Relaxed structures from a DFT study of gaseous NbI2; name: niobium diiodide

They can include metastable forms and fragments. An ion may have rearranged or come apart. Learned potentials proposed many of the starting structures.

The neutral form of NbI2 (2 I and 1 Nb atoms, quartet), relaxed in ωB97X-D3(BJ):
3
pbc="F F F"
Nb 0.065 0.182 0.048
I -2.213 0.332 1.335
I 2.148 -0.514 -1.383

The cation of NbI2 (2 I and 1 Nb atoms, charge +1, triplet), relaxed in ωB97X-D3(BJ):
3
pbc="F F F"
Nb 0.507 -0.261 0.718
I -1.053 1.703 0.779
I 0.547 -1.442 -1.497

The anion of NbI2 (2 I and 1 Nb atoms, charge -1, quintet), relaxed in ωB97X-D3(BJ):
3
pbc="F F F"
Nb 0.001 0.003 -0.003
I -1.028 2.033 1.53
I 1.027 -2.036 -1.528
